Relaxed structures from a DFT study of N2O adsorbed on Si(100)-(2×1), with one Cl on each dimer atom

They can include metastable forms and reference structures, such as a clean host or a free molecule. Learned potentials proposed many of the starting structures, and made any amorphous part.

A slab (Cl8H16N2OSi56), relaxed in r2SCAN+rVV10 with the first 32 atoms held:
83
Lattice="10.8715 0 0 0 10.8715 0 0 0 28" pbc="T T F"
H 0.805 0.805 5.004
H 6.24 0.804 5
H 1.913 1.913 5.004
H 7.35 1.914 5
H 3.523 3.523 5.004
H 8.958 3.522 5
H 4.63 4.63 5.004
H 10.068 4.632 5
H 0.804 6.24 5
H 6.241 6.241 5.004
H 7.348 7.348 5.004
H 1.914 7.35 5
H 3.522 8.958 5
H 8.959 8.959 5.004
H 4.632 10.068 5
H 10.066 10.066 5.004
Si 0 0 5.927
Si 5.436 0 5.927
Si 2.718 2.718 5.927
Si 8.154 2.718 5.927
Si 0 5.436 5.927
Si 5.436 5.436 5.927
Si 2.718 8.154 5.927
Si 8.154 8.154 5.927
Si 4.077 1.359 7.286
Si 9.513 1.359 7.286
Si 1.359 4.077 7.286
Si 6.795 4.077 7.286
Si 4.077 6.795 7.286
Si 9.513 6.795 7.286
Si 1.359 9.513 7.286
Si 6.795 9.513 7.286
Si 8.132 0.022 8.643
Si 5.458 2.696 8.642
Si 10.85 2.74 8.643
Si 8.176 5.414 8.642
Si 2.696 5.458 8.643
Si 0.022 8.132 8.642
Si 5.414 8.176 8.643
Si 2.74 10.85 8.642
Si 1.359 1.359 9.922
Si 4.078 4.077 9.922
Si 6.795 6.795 9.922
Si 9.513 9.512 9.922
Si 6.795 1.359 10.077
Si 9.512 4.077 10.077
Si 1.359 6.795 10.077
Si 4.077 9.513 10.077
Si 0 -0.001 11.243
Si 2.719 2.718 11.243
Si 5.437 5.436 11.243
Si 8.154 8.154 11.244
Si 5.436 0.001 11.474
Si 8.153 2.719 11.473
Si -0.001 5.437 11.473
Si 2.718 8.155 11.473
Si 9.577 1.293 12.722
Si 4.011 1.425 12.725
Si 1.424 4.012 12.721
Si 6.73 4.143 12.726
Si 4.144 6.731 12.722
Si 9.447 6.861 12.725
Si 6.861 9.447 12.725
Si 1.293 9.578 12.725
Si 2.215 0.503 13.939
Si 0.504 2.214 13.932
Si 4.933 3.221 13.939
Si 3.223 4.933 13.932
Si 7.651 5.94 13.939
Si 5.94 7.65 13.938
Si 10.368 8.657 13.939
Si 8.658 10.368 13.938
Cl 2.708 0.014 15.875
Cl 5.423 2.729 15.875
Cl 10.865 2.722 15.863
Cl 2.715 5.443 15.864
Cl 8.149 5.444 15.873
Cl 5.441 8.148 15.872
Cl 10.864 8.159 15.873
Cl 8.16 10.867 15.872
N 2.79 2.66 18.349
N 1.995 3.445 18.488
O 1.162 4.268 18.632

A slab (Cl8H16N2OSi56), relaxed in r2SCAN+rVV10 with the first 32 atoms held:
83
Lattice="10.8715 0 0 0 10.8715 0 0 0 28" pbc="T T F"
H 0.805 0.805 5.004
H 6.24 0.804 5
H 1.913 1.913 5.004
H 7.35 1.914 5
H 3.523 3.523 5.004
H 8.958 3.522 5
H 4.63 4.63 5.004
H 10.068 4.632 5
H 0.804 6.24 5
H 6.241 6.241 5.004
H 7.348 7.348 5.004
H 1.914 7.35 5
H 3.522 8.958 5
H 8.959 8.959 5.004
H 4.632 10.068 5
H 10.066 10.066 5.004
Si 0 0 5.927
Si 5.436 0 5.927
Si 2.718 2.718 5.927
Si 8.154 2.718 5.927
Si 0 5.436 5.927
Si 5.436 5.436 5.927
Si 2.718 8.154 5.927
Si 8.154 8.154 5.927
Si 4.077 1.359 7.286
Si 9.513 1.359 7.286
Si 1.359 4.077 7.286
Si 6.795 4.077 7.286
Si 4.077 6.795 7.286
Si 9.513 6.795 7.286
Si 1.359 9.513 7.286
Si 6.795 9.513 7.286
Si 8.132 0.022 8.643
Si 5.458 2.696 8.643
Si 10.85 2.74 8.643
Si 8.176 5.414 8.643
Si 2.696 5.457 8.642
Si 0.022 8.132 8.643
Si 5.415 8.176 8.643
Si 2.74 10.85 8.643
Si 1.36 1.36 9.922
Si 4.077 4.077 9.922
Si 6.795 6.795 9.922
Si 9.513 9.513 9.922
Si 6.795 1.358 10.077
Si 9.513 4.077 10.077
Si 1.36 6.795 10.077
Si 4.078 9.513 10.077
Si 0 0.001 11.243
Si 2.718 2.718 11.244
Si 5.435 5.436 11.243
Si 8.153 8.154 11.245
Si 5.437 -0.001 11.475
Si 8.155 2.717 11.474
Si 0.001 5.435 11.473
Si 2.719 8.153 11.474
Si 9.579 1.293 12.726
Si 4.012 1.424 12.725
Si 1.425 4.011 12.726
Si 6.728 4.141 12.722
Si 4.143 6.729 12.726
Si 9.448 6.86 12.723
Si 6.861 9.446 12.728
Si 1.295 9.579 12.722
Si 2.215 0.503 13.938
Si 0.504 2.215 13.939
Si 4.933 3.221 13.938
Si 3.221 4.932 13.939
Si 7.65 5.938 13.932
Si 5.939 7.649 13.941
Si 10.37 8.658 13.932
Si 8.658 10.368 13.941
Cl 2.712 0.005 15.872
Cl 0.011 2.712 15.875
Cl 5.431 2.724 15.872
Cl 2.725 5.426 15.874
Cl 8.158 5.416 15.861
Cl 0.02 8.149 15.861
Cl 5.443 8.141 15.876
Cl 8.166 10.864 15.876
O 8.144 8.163 18.113
N 8.94 7.367 18.462
N 9.702 6.605 18.789

A slab (Cl8H16N2OSi56), relaxed in r2SCAN+rVV10 with the first 32 atoms held:
83
Lattice="10.8715 0 0 0 10.8715 0 0 0 28" pbc="T T F"
H 0.805 0.805 5.004
H 6.24 0.804 5
H 1.913 1.913 5.004
H 7.35 1.914 5
H 3.523 3.523 5.004
H 8.958 3.522 5
H 4.63 4.63 5.004
H 10.068 4.632 5
H 0.804 6.24 5
H 6.241 6.241 5.004
H 7.348 7.348 5.004
H 1.914 7.35 5
H 3.522 8.958 5
H 8.959 8.959 5.004
H 4.632 10.068 5
H 10.066 10.066 5.004
Si 0 0 5.927
Si 5.436 0 5.927
Si 2.718 2.718 5.927
Si 8.154 2.718 5.927
Si 0 5.436 5.927
Si 5.436 5.436 5.927
Si 2.718 8.154 5.927
Si 8.154 8.154 5.927
Si 4.077 1.359 7.286
Si 9.513 1.359 7.286
Si 1.359 4.077 7.286
Si 6.795 4.077 7.286
Si 4.077 6.795 7.286
Si 9.513 6.795 7.286
Si 1.359 9.513 7.286
Si 6.795 9.513 7.286
Si 8.132 0.022 8.643
Si 5.457 2.697 8.643
Si 10.85 2.74 8.643
Si 8.176 5.414 8.643
Si 2.697 5.457 8.643
Si 0.022 8.132 8.643
Si 5.414 8.176 8.643
Si 2.74 10.85 8.643
Si 1.36 1.36 9.922
Si 4.077 4.077 9.923
Si 6.794 6.794 9.922
Si 9.513 9.513 9.921
Si 6.795 1.36 10.077
Si 9.513 4.077 10.077
Si 1.36 6.795 10.077
Si 4.077 9.513 10.077
Si 0 0 11.243
Si 2.718 2.718 11.245
Si 5.436 5.436 11.245
Si 8.153 8.153 11.242
Si 5.436 0.001 11.474
Si 8.153 2.719 11.474
Si 0.001 5.436 11.474
Si 2.719 8.153 11.474
Si 9.58 1.295 12.723
Si 4.011 1.424 12.726
Si 1.424 4.011 12.726
Si 6.73 4.143 12.726
Si 4.143 6.73 12.726
Si 9.446 6.86 12.723
Si 6.86 9.446 12.723
Si 1.295 9.58 12.723
Si 2.215 0.503 13.94
Si 0.503 2.215 13.94
Si 4.933 3.221 13.938
Si 3.221 4.933 13.938
Si 7.651 5.94 13.939
Si 5.94 7.651 13.939
Si 10.368 8.657 13.932
Si 8.657 10.369 13.932
Cl 2.706 0.004 15.874
Cl 0.004 2.705 15.874
Cl 5.428 2.725 15.874
Cl 2.725 5.428 15.874
Cl 8.149 5.447 15.874
Cl 5.447 8.149 15.874
Cl 10.869 8.144 15.865
Cl 8.144 10.869 15.865
N 10.843 10.841 18.354
N 10.056 10.056 18.538
O 9.233 9.233 18.727

A slab (Cl8H16N2OSi56), relaxed in r2SCAN+rVV10 with the first 32 atoms held:
83
Lattice="10.8715 0 0 0 10.8715 0 0 0 28" pbc="T T F"
H 0.805 0.805 5.004
H 6.24 0.804 5
H 1.913 1.913 5.004
H 7.35 1.914 5
H 3.523 3.523 5.004
H 8.958 3.522 5
H 4.63 4.63 5.004
H 10.068 4.632 5
H 0.804 6.24 5
H 6.241 6.241 5.004
H 7.348 7.348 5.004
H 1.914 7.35 5
H 3.522 8.958 5
H 8.959 8.959 5.004
H 4.632 10.068 5
H 10.066 10.066 5.004
Si 0 0 5.927
Si 5.436 0 5.927
Si 2.718 2.718 5.927
Si 8.154 2.718 5.927
Si 0 5.436 5.927
Si 5.436 5.436 5.927
Si 2.718 8.154 5.927
Si 8.154 8.154 5.927
Si 4.077 1.359 7.286
Si 9.513 1.359 7.286
Si 1.359 4.077 7.286
Si 6.795 4.077 7.286
Si 4.077 6.795 7.286
Si 9.513 6.795 7.286
Si 1.359 9.513 7.286
Si 6.795 9.513 7.286
Si 8.132 0.022 8.643
Si 5.458 2.696 8.642
Si 10.85 2.74 8.643
Si 8.176 5.414 8.642
Si 2.696 5.458 8.643
Si 0.022 8.133 8.643
Si 5.414 8.176 8.643
Si 2.74 10.85 8.643
Si 1.359 1.359 9.923
Si 4.077 4.077 9.921
Si 6.795 6.795 9.921
Si 9.513 9.513 9.923
Si 6.795 1.359 10.077
Si 9.513 4.077 10.077
Si 1.359 6.795 10.077
Si 4.077 9.513 10.077
Si 0 0 11.245
Si 2.72 2.718 11.244
Si 5.436 5.436 11.243
Si 8.154 8.152 11.244
Si 5.435 0 11.473
Si 8.153 2.719 11.473
Si 0 5.437 11.473
Si 2.718 8.154 11.475
Si 9.577 1.295 12.725
Si 4.012 1.425 12.726
Si 1.427 4.013 12.722
Si 6.728 4.144 12.724
Si 4.143 6.729 12.725
Si 9.447 6.86 12.726
Si 6.859 9.445 12.722
Si 1.294 9.578 12.727
Si 2.215 0.504 13.939
Si 0.505 2.216 13.932
Si 4.934 3.221 13.94
Si 3.223 4.932 13.938
Si 7.651 5.938 13.94
Si 5.94 7.649 13.938
Si 10.368 8.657 13.939
Si 8.656 10.367 13.932
Cl 2.705 0.014 15.877
Cl 0.014 2.727 15.867
Cl 5.44 2.728 15.872
Cl 2.724 5.431 15.872
Cl 8.144 5.432 15.872
Cl 5.441 8.148 15.872
Cl 10.858 8.167 15.877
Cl 8.145 10.858 15.867
O 8.138 2.734 18.034
N 8.91 1.962 18.483
N 9.647 1.224 18.906

A slab (Cl8H16N2OSi56), relaxed in r2SCAN+rVV10 with the first 32 atoms held:
83
Lattice="10.8715 0 0 0 10.8715 0 0 0 28" pbc="T T F"
H 0.805 0.805 5.004
H 6.24 0.804 5
H 1.913 1.913 5.004
H 7.35 1.914 5
H 3.523 3.523 5.004
H 8.958 3.522 5
H 4.63 4.63 5.004
H 10.068 4.632 5
H 0.804 6.24 5
H 6.241 6.241 5.004
H 7.348 7.348 5.004
H 1.914 7.35 5
H 3.522 8.958 5
H 8.959 8.959 5.004
H 4.632 10.068 5
H 10.066 10.066 5.004
Si 0 0 5.927
Si 5.436 0 5.927
Si 2.718 2.718 5.927
Si 8.154 2.718 5.927
Si 0 5.436 5.927
Si 5.436 5.436 5.927
Si 2.718 8.154 5.927
Si 8.154 8.154 5.927
Si 4.077 1.359 7.286
Si 9.513 1.359 7.286
Si 1.359 4.077 7.286
Si 6.795 4.077 7.286
Si 4.077 6.795 7.286
Si 9.513 6.795 7.286
Si 1.359 9.513 7.286
Si 6.795 9.513 7.286
Si 8.134 0.02 8.644
Si 5.458 2.696 8.644
Si 10.858 2.736 8.642
Si 8.167 5.419 8.641
Si 2.696 5.458 8.644
Si 0.02 8.135 8.644
Si 5.419 8.167 8.641
Si 2.735 10.858 8.642
Si 1.367 1.367 9.941
Si 4.078 4.079 9.924
Si 6.788 6.788 9.942
Si 9.514 9.514 9.93
Si 6.797 1.357 10.075
Si 9.51 4.077 10.053
Si 1.357 6.797 10.075
Si 4.077 9.511 10.053
Si 0.002 0.002 11.257
Si 2.732 2.732 11.265
Si 5.424 5.424 11.27
Si 8.154 8.154 11.255
Si 8.169 2.72 11.457
Si 10.851 5.436 11.452
Si 2.719 8.17 11.457
Si 5.435 10.852 11.452
Si 9.575 1.299 12.734
Si 4.018 1.387 12.709
Si 1.387 4.018 12.709
Si 6.763 4.138 12.719
Si 4.137 6.764 12.718
Si 9.449 6.856 12.733
Si 6.856 9.449 12.732
Si 1.299 9.575 12.734
Si 2.215 0.503 13.941
Si 0.503 2.216 13.941
Si 7.654 5.941 13.948
Si 5.94 7.654 13.948
Si 10.362 8.663 13.933
Si 8.662 10.363 13.932
Si 5.168 2.979 13.995
Si 2.978 5.169 13.994
O 4.061 4.062 14.525
Cl 6.003 2.137 15.653
Cl 2.134 6.005 15.651
Cl 2.721 0.032 15.88
Cl 0.032 2.723 15.88
Cl 8.161 5.435 15.878
Cl 5.433 8.163 15.877
Cl 10.72 8.313 15.926
Cl 8.311 10.722 15.926
N 4.997 5.001 17.463
N 4.724 4.738 18.488

A slab (Cl8H16N2OSi56), relaxed in r2SCAN+rVV10 with the first 32 atoms held:
83
Lattice="10.8715 0 0 0 10.8715 0 0 0 28" pbc="T T F"
H 0.805 0.805 5.004
H 6.24 0.804 5
H 1.913 1.913 5.004
H 7.35 1.914 5
H 3.523 3.523 5.004
H 8.958 3.522 5
H 4.63 4.63 5.004
H 10.068 4.632 5
H 0.804 6.24 5
H 6.241 6.241 5.004
H 7.348 7.348 5.004
H 1.914 7.35 5
H 3.522 8.958 5
H 8.959 8.959 5.004
H 4.632 10.068 5
H 10.066 10.066 5.004
Si 0 0 5.927
Si 5.436 0 5.927
Si 2.718 2.718 5.927
Si 8.154 2.718 5.927
Si 0 5.436 5.927
Si 5.436 5.436 5.927
Si 2.718 8.154 5.927
Si 8.154 8.154 5.927
Si 4.077 1.359 7.286
Si 9.513 1.359 7.286
Si 1.359 4.077 7.286
Si 6.795 4.077 7.286
Si 4.077 6.795 7.286
Si 9.513 6.795 7.286
Si 1.359 9.513 7.286
Si 6.795 9.513 7.286
Si 8.135 0.019 8.644
Si 5.459 2.695 8.643
Si 10.858 2.735 8.642
Si 8.167 5.419 8.641
Si 2.696 5.459 8.643
Si 0.019 8.135 8.644
Si 5.419 8.167 8.641
Si 2.735 10.858 8.642
Si 1.365 1.365 9.941
Si 4.077 4.077 9.921
Si 6.789 6.789 9.941
Si 9.513 9.513 9.932
Si 6.797 1.357 10.075
Si 9.512 4.077 10.054
Si 1.357 6.797 10.075
Si 4.077 9.512 10.054
Si 0.001 0.001 11.259
Si 2.732 2.731 11.264
Si 5.423 5.423 11.265
Si 8.153 8.153 11.259
Si 8.171 2.719 11.455
Si 10.854 5.436 11.454
Si 2.719 8.171 11.455
Si 5.436 10.854 11.454
Si 9.575 1.299 12.736
Si 4.017 1.39 12.71
Si 1.39 4.017 12.71
Si 6.763 4.137 12.712
Si 4.137 6.763 12.712
Si 9.45 6.855 12.736
Si 6.855 9.451 12.736
Si 1.299 9.575 12.736
Si 2.216 0.504 13.943
Si 0.504 2.216 13.943
Si 7.651 5.939 13.945
Si 5.939 7.651 13.944
Si 10.363 8.663 13.936
Si 8.663 10.363 13.935
Si 5.17 2.982 13.993
Si 2.982 5.17 13.993
O 4.073 4.073 14.534
Cl 6.014 2.136 15.644
Cl 2.135 6.015 15.642
Cl 2.728 0.034 15.88
Cl 0.034 2.728 15.88
Cl 8.123 5.427 15.882
Cl 5.427 8.124 15.881
Cl 10.717 8.31 15.93
Cl 8.31 10.717 15.929
N 3.845 3.845 17.888
N 3.08 3.075 18.018

A slab (Cl8H16N2OSi56), relaxed in r2SCAN+rVV10 with the first 32 atoms held:
83
Lattice="10.8715 0 0 0 10.8715 0 0 0 28" pbc="T T F"
H 0.805 0.805 5.004
H 6.24 0.804 5
H 1.913 1.913 5.004
H 7.35 1.914 5
H 3.523 3.523 5.004
H 8.958 3.522 5
H 4.63 4.63 5.004
H 10.068 4.632 5
H 0.804 6.24 5
H 6.241 6.241 5.004
H 7.348 7.348 5.004
H 1.914 7.35 5
H 3.522 8.958 5
H 8.959 8.959 5.004
H 4.632 10.068 5
H 10.066 10.066 5.004
Si 0 0 5.927
Si 5.436 0 5.927
Si 2.718 2.718 5.927
Si 8.154 2.718 5.927
Si 0 5.436 5.927
Si 5.436 5.436 5.927
Si 2.718 8.154 5.927
Si 8.154 8.154 5.927
Si 4.077 1.359 7.286
Si 9.513 1.359 7.286
Si 1.359 4.077 7.286
Si 6.795 4.077 7.286
Si 4.077 6.795 7.286
Si 9.513 6.795 7.286
Si 1.359 9.513 7.286
Si 6.795 9.513 7.286
Si 8.135 0.019 8.644
Si 5.459 2.695 8.643
Si 10.858 2.735 8.642
Si 8.168 5.419 8.641
Si 2.695 5.459 8.643
Si 0.019 8.135 8.644
Si 5.419 8.168 8.641
Si 2.735 10.858 8.641
Si 1.365 1.365 9.941
Si 4.077 4.077 9.921
Si 6.789 6.789 9.941
Si 9.513 9.513 9.933
Si 6.797 1.357 10.075
Si 9.513 4.077 10.054
Si 1.357 6.798 10.075
Si 4.077 9.513 10.054
Si 0.001 0.002 11.259
Si 2.731 2.731 11.263
Si 5.423 5.423 11.263
Si 8.152 8.153 11.26
Si 8.171 2.719 11.455
Si 10.854 5.436 11.455
Si 2.718 8.172 11.455
Si 5.435 10.855 11.455
Si 9.575 1.3 12.737
Si 4.016 1.391 12.711
Si 1.391 4.016 12.71
Si 6.763 4.138 12.71
Si 4.138 6.764 12.71
Si 9.45 6.855 12.737
Si 6.854 9.451 12.737
Si 1.299 9.575 12.737
Si 2.215 0.504 13.945
Si 0.503 2.216 13.944
Si 7.65 5.938 13.945
Si 5.937 7.651 13.945
Si 10.362 8.663 13.936
Si 8.662 10.363 13.936
Si 5.17 2.985 13.992
Si 2.983 5.171 13.991
O 4.078 4.08 14.536
Cl 6.016 2.138 15.641
Cl 2.135 6.019 15.639
Cl 2.727 0.035 15.882
Cl 0.032 2.729 15.881
Cl 8.118 5.425 15.882
Cl 5.423 8.12 15.881
Cl 10.714 8.311 15.931
Cl 8.308 10.717 15.93
N 4.846 4.852 17.885
N 4.073 4.087 17.988
